Relaxed structures from a DFT study of an O vacancy holding one H in amorphous In-Ga-Zn oxide (In:Ga:Zn = 4:2:3)

They can include metastable forms and reference structures, such as a clean host or a free molecule. Learned potentials proposed many of the starting structures, and made any amorphous part.

A periodic cell (Ga16HIn32O95Zn24, charge +1), relaxed in r2SCAN:
168
Lattice="12.9333 0 0 0 12.9333 0 0 0 12.9333" pbc="T T T"
Zn 3.567 1.968 0.203
Zn 2.87 4.769 0.327
Zn 9.89 1.246 0.357
Ga 11.322 8.232 0.446
O 2.012 0.745 0.529
O 5.165 0.874 0.646
O 0.157 8.768 0.707
Zn 8.78 10.671 0.695
Ga 6.883 1.496 0.803
O 1.371 5.849 0.786
In 11.68 11.442 1.01
O 6.914 3.255 1.173
In 3.647 10.298 1.228
O 9.752 12.388 1.23
Zn 5.45 4.479 1.34
O 8.859 5.734 1.312
Zn 1.796 7.671 1.402
O 6.623 8.311 1.369
O 0.182 2.56 1.54
O 3.685 8.16 1.535
O 9.855 2.749 1.552
O 3.729 3.466 1.62
O 11.739 4.987 1.775
Ga 11.525 3.137 2.146
Zn 1.083 0.901 2.24
O 10.782 7.786 2.176
O 5.411 10.906 2.157
Zn 7.476 6.845 2.284
Zn 5.26 12.816 2.299
Ga 10.369 6.026 2.405
O 12.714 12.501 2.42
O 7.23 0.665 2.462
Zn 0.577 5.36 2.511
In 8.289 3.858 2.627
O 8.249 10.56 2.551
Ga 6.643 9.553 2.732
O 6.539 5.261 2.85
O 11.21 10.298 2.822
Ga 8.583 12.41 2.849
Zn 12.633 8.742 2.968
H 5.696 3.049 3.114
O 2.605 10.113 3.054
O 0.934 7.231 3.172
Zn 3.842 8.621 3.585
In 3.112 3.4 3.656
O 7.892 8.128 3.702
In 9.714 9.112 3.738
O 1.911 1.677 3.793
O 11.501 2.637 3.909
O 9.631 5.347 3.941
O 5.397 2.988 4.036
O 1.187 4.379 4.02
O 9.854 0.002 4.065
O 4.73 0.167 4.147
O 3.685 5.411 4.081
In 11.974 11.814 4.227
O 5.627 9.306 4.351
In 9.579 2.135 4.476
Zn 6.41 1.194 4.575
Zn 0.308 2.709 4.625
In 5.571 5.087 4.721
O 12.822 9.697 4.708
O 7.333 12.286 4.804
In 1.935 6.296 4.925
O 10.837 7.667 4.97
In 1.871 10.201 5.03
In 5.501 11.295 5.124
In 2.836 0.41 5.226
O 0.978 12.233 5.189
O 2.972 8.193 5.279
Zn 6.905 8.062 5.426
Ga 10.288 5.981 5.575
O 9.259 9.954 5.618
O 3.498 11.332 5.734
O 6.719 6.197 5.891
Ga 12.186 8.495 5.946
In 9.172 12.004 5.933
O 3.403 2.318 5.97
O 0.541 7.253 6.232
O 11.279 12.211 6.163
O 11.541 4.879 6.352
O 6.446 1.855 6.457
O 0.132 1.991 6.478
O 9.731 2.072 6.604
O 2.03 4.91 6.68
Zn 1.721 2.975 7.046
O 9.359 6.607 7.123
In 0.107 12.81 7.088
Ga 4.815 2.566 7.16
Zn 8.05 2.725 7.162
O 4.846 4.438 7.228
Zn 2.758 8.305 7.244
O 7.137 8.739 7.243
O 1.563 9.946 7.271
O 5.591 11.425 7.343
In 9.378 8.785 7.358
In 11.469 3.042 7.474
O 11.488 9.175 7.481
O 2.226 0.206 7.557
In 0.204 5.768 7.617
Zn 6.551 5.539 7.674
O 8.363 12.531 7.738
Zn 6.524 0.16 7.791
In 3.215 11.26 7.843
Ga 3.3 5.066 8.108
Ga 5.905 9.755 8.112
O 7.55 4.036 8.382
O 2.38 6.814 8.376
O 4.085 9.36 8.352
Zn 9.625 0.71 8.55
O 4.97 1.29 8.563
O 0.19 3.93 8.633
O 2.759 3.11 8.714
Ga 10.026 5.821 8.696
O 11.68 6.617 8.844
In 0.097 9.735 8.808
O 10.205 4.005 8.899
O 12.729 11.79 8.894
O 11.268 1.5 9.098
O 5.962 6.48 9.206
In 2.798 1.117 9.36
O 8.97 9.1 9.376
O 8.131 1.548 9.769
In 7.415 7.757 9.932
O 6.22 9.567 9.932
O 3.103 11.659 9.939
O 3.364 5.251 10.035
Ga 7.92 3.409 10.072
O 9.027 6.399 10.127
O 1.611 8.938 10.222
In 1.457 4.132 10.304
Ga 2.394 7.078 10.251
O 9.937 12.208 10.412
In 12.02 12.905 10.504
In 5.651 1.442 10.592
In 10.905 3.059 10.641
Zn 12.085 7.249 10.559
O 11.922 9.227 10.604
In 3.628 9.713 10.633
O 6.507 12.454 10.564
O 1.02 0.976 10.675
In 10.006 10.124 10.798
O 6.195 3.439 10.863
In 5.311 5.395 10.866
O 0.868 6.222 10.875
Ga 8.297 12.908 10.969
O 3.747 1.081 11.242
O 3.861 7.71 11.225
Ga 6.388 10.757 11.335
O 9.096 3.841 11.446
O 12.551 3.887 11.575
O 6.939 6.798 11.837
In 2.137 12.426 11.798
Zn 0.602 9.718 11.893
O 8.134 10.827 11.865
O 11.378 1.418 12.01
O 2.276 3.344 12.078
In 8.926 5.818 12.134
O 12.785 11.631 12.127
O 11.098 6.741 12.297
O 5.053 9.998 12.321
O 8.108 0.988 12.485
In 0.53 2.147 12.499
O 2.426 10.493 12.499
Zn 12.735 5.515 12.624
O 4.66 5.58 12.892
In 5.184 7.716 12.931
O 10.428 9.788 12.921

A periodic cell (Ga16HIn32O95Zn24, charge +1), relaxed in HSE06:
168
Lattice="12.9333 0 0 0 12.9333 0 0 0 12.9333" pbc="T T T"
Zn 3.562 1.963 0.208
Zn 2.875 4.77 0.305
Zn 9.898 1.255 0.352
Ga 11.32 8.233 0.447
O 2.004 0.75 0.521
O 5.162 0.884 0.664
O 0.149 8.769 0.706
Zn 8.793 10.678 0.691
Ga 6.88 1.488 0.813
O 1.372 5.839 0.784
In 11.681 11.433 1.026
O 6.919 3.243 1.184
In 3.636 10.282 1.227
O 9.772 12.388 1.236
Zn 5.461 4.475 1.319
O 8.867 5.738 1.297
Zn 1.787 7.661 1.396
O 6.593 8.298 1.377
O 0.154 2.529 1.519
O 9.858 2.761 1.544
O 3.675 8.164 1.52
O 3.731 3.481 1.612
O 11.74 4.987 1.789
Ga 11.523 3.142 2.141
O 5.405 10.894 2.103
Zn 1.071 0.896 2.237
O 10.785 7.782 2.174
Zn 7.488 6.849 2.276
Zn 5.271 12.794 2.303
Ga 10.365 6.023 2.397
O 12.733 12.46 2.435
O 7.23 0.649 2.466
Zn 0.573 5.372 2.516
O 8.24 10.569 2.542
In 8.29 3.842 2.628
Ga 6.635 9.564 2.716
O 6.551 5.257 2.834
O 11.198 10.29 2.842
Ga 8.595 12.411 2.839
Zn 12.615 8.713 2.986
H 5.679 3.034 3.118
O 2.635 10.133 3.072
O 0.948 7.228 3.178
In 3.099 3.411 3.628
Zn 3.844 8.635 3.593
O 7.894 8.14 3.697
O 1.926 1.681 3.787
In 9.709 9.111 3.754
O 11.509 2.633 3.896
O 9.633 5.367 3.94
O 5.375 2.997 4.035
O 1.195 4.38 4.017
O 9.838 0.011 4.069
O 3.68 5.398 4.097
O 4.731 0.148 4.153
In 11.998 11.787 4.234
O 5.631 9.332 4.338
In 9.598 2.14 4.47
Zn 6.403 1.181 4.583
Zn 0.31 2.709 4.626
In 5.577 5.09 4.677
O 12.85 9.693 4.71
O 7.323 12.277 4.831
In 1.942 6.294 4.935
O 10.859 7.678 4.961
In 1.889 10.206 5.038
In 5.502 11.295 5.149
In 2.843 0.409 5.22
O 0.995 12.233 5.199
O 2.972 8.192 5.286
Zn 6.898 8.062 5.423
Ga 10.303 5.995 5.567
O 9.289 9.958 5.63
O 3.502 11.341 5.756
O 6.651 6.202 5.893
Ga 12.202 8.498 5.95
In 9.182 12.003 5.921
O 3.394 2.287 6.001
O 11.293 12.215 6.139
O 0.539 7.236 6.226
O 11.536 4.88 6.351
O 6.444 1.856 6.461
O 0.128 1.995 6.485
O 9.74 2.109 6.581
O 2.026 4.911 6.691
Zn 8.053 2.731 7.146
Zn 1.723 2.973 7.062
O 9.378 6.625 7.116
In 0.108 12.816 7.081
Ga 4.812 2.552 7.166
O 7.147 8.765 7.225
O 4.829 4.411 7.28
Zn 2.771 8.314 7.257
O 1.568 9.947 7.283
O 5.597 11.42 7.349
In 9.387 8.792 7.365
In 11.467 3.047 7.477
O 11.502 9.172 7.48
O 2.211 0.193 7.588
In 0.191 5.761 7.604
Zn 6.523 5.516 7.676
O 8.383 12.553 7.71
Zn 6.534 0.155 7.767
In 3.209 11.262 7.858
Ga 3.286 5.06 8.121
Ga 5.914 9.754 8.119
O 7.572 4.036 8.381
O 2.398 6.815 8.379
O 4.093 9.38 8.373
Zn 9.624 0.698 8.586
O 4.962 1.282 8.566
O 0.187 3.942 8.627
O 2.725 3.104 8.749
Ga 10.032 5.826 8.691
O 11.687 6.613 8.837
In 0.091 9.759 8.807
O 10.223 4.016 8.898
O 12.698 11.804 8.882
O 11.263 1.51 9.108
O 5.991 6.472 9.224
In 2.783 1.118 9.368
O 8.991 9.089 9.38
O 8.118 1.537 9.783
In 7.434 7.75 9.945
O 6.272 9.561 9.921
O 3.091 11.649 9.949
O 3.362 5.252 10.041
Ga 7.91 3.396 10.068
O 9.048 6.408 10.132
Ga 2.39 7.079 10.245
O 1.593 8.945 10.224
In 1.444 4.142 10.3
O 9.928 12.211 10.418
Zn 12.079 7.264 10.547
In 12.017 12.908 10.509
In 5.638 1.436 10.573
In 10.904 3.065 10.634
O 11.912 9.245 10.59
In 3.596 9.716 10.645
O 6.496 12.458 10.592
O 1.017 0.954 10.688
O 6.184 3.428 10.847
In 10.004 10.133 10.796
In 5.311 5.387 10.853
O 0.867 6.224 10.868
Ga 8.284 12.901 10.991
O 3.746 1.077 11.234
O 3.84 7.722 11.227
Ga 6.387 10.747 11.324
O 9.094 3.848 11.424
O 12.548 3.882 11.564
O 6.953 6.8 11.837
In 2.149 12.438 11.803
Zn 0.585 9.737 11.898
O 8.131 10.837 11.864
O 11.377 1.428 11.992
O 2.259 3.345 12.066
In 8.926 5.813 12.125
O 12.755 11.634 12.141
O 11.106 6.747 12.296
O 5.045 9.982 12.289
O 8.11 0.976 12.506
In 0.528 2.148 12.487
O 2.423 10.519 12.512
Zn 12.743 5.518 12.608
O 4.673 5.583 12.87
In 5.178 7.718 12.917
O 10.426 9.783 12.914
